Relaxed point defects in Si3O4 (C2)

Each is one defect in a periodic cell, named by the atoms that it adds and removes. Nearby atoms may have rearranged, and its site needn't be the most stable one. Unless it was free, the lattice is the bulk crystal's, which may come from another functional.

One Si vacancy (O48Si35), relaxed in r2SCAN:
83
Lattice="-4.784 -7.3213 5.0487 4.784 -7.3213 -5.0487 -3.6899 0 20.0702" pbc="T T T"
O 2.937 -9.527 -2.845
O 2.81 -4.672 -2.402
Si 2.341 -5.997 -1.602
O 1.055 -10.259 -0.962
O 0.944 -5.654 -0.853
Si 0 -9.392 0
Si 0 -4.618 0
O 2.91 -8.119 0.747
Si 1.576 -8.639 1.522
Si 1.615 -3.733 1.486
O 1.953 -10.068 2.237
O 2.078 -5.117 2.238
O 1.097 -7.555 2.637
O -1.969 -7.157 2.675
Si -2.368 -3.368 3.28
Si 1.475 -6.132 3.358
Si -2.352 -8.256 3.792
O 0.124 -5.43 3.9
O 0.106 -10.648 3.984
Si -0.828 -4.468 4.831
Si -0.762 -9.596 4.937
O -3.278 -7.397 4.937
Si -0.924 -14.38 4.963
O -1.674 -5.557 5.735
O -1.826 -10.532 5.782
O 2.03 -8.055 5.896
Si -2.917 -6.42 6.282
Si 0.621 -3.741 6.526
Si 0.702 -8.698 6.558
O -3.746 -5.25 7.176
O 0.961 -5.131 7.321
O -2.656 -7.544 7.416
O -3.7 -9.956 7.615
O 0.118 -7.61 7.617
O -0.005 -2.711 7.614
Si -3.383 -3.965 8.223
Si 0.514 -6.24 8.422
Si -3.325 -8.593 8.455
O -0.93 -10.488 9.084
O -4.696 -7.978 9.078
O -0.83 -5.766 9.195
Si -1.845 -14.352 10.035
Si -1.845 -9.499 10.035
Si -1.845 -4.789 10.035
O -2.86 -5.766 10.875
O -2.76 -10.488 10.986
O 1.006 -7.978 10.992
Si -0.365 -8.593 11.615
Si -4.204 -6.24 11.648
Si -0.307 -3.965 11.847
O 0.01 -9.956 12.455
O -3.808 -7.61 12.453
O -3.685 -2.711 12.456
O -1.034 -7.544 12.655
O -4.651 -5.131 12.749
O 0.056 -5.25 12.895
Si -4.391 -8.698 13.512
Si -4.311 -3.741 13.544
Si -0.773 -6.42 13.788
O -5.72 -8.055 14.174
O -1.863 -10.532 14.288
O -2.016 -5.557 14.335
Si -2.766 -14.38 15.107
Si -2.928 -9.596 15.133
O -0.412 -7.397 15.133
Si -2.862 -4.468 15.239
O -3.795 -10.648 16.087
O -3.814 -5.43 16.17
Si -1.337 -8.256 16.278
Si -5.165 -6.132 16.712
Si -1.322 -3.368 16.79
O -4.786 -7.555 17.433
O -1.721 -7.157 17.395
O -5.643 -10.068 17.833
O -5.768 -5.117 17.832
Si -5.266 -8.639 18.548
Si -5.305 -3.733 18.584
O -6.6 -8.119 19.323
O -4.634 -5.654 20.923
O -4.745 -10.259 21.032
Si -6.03 -5.997 21.672
O -6.5 -4.672 22.472
O -6.626 -9.527 22.916
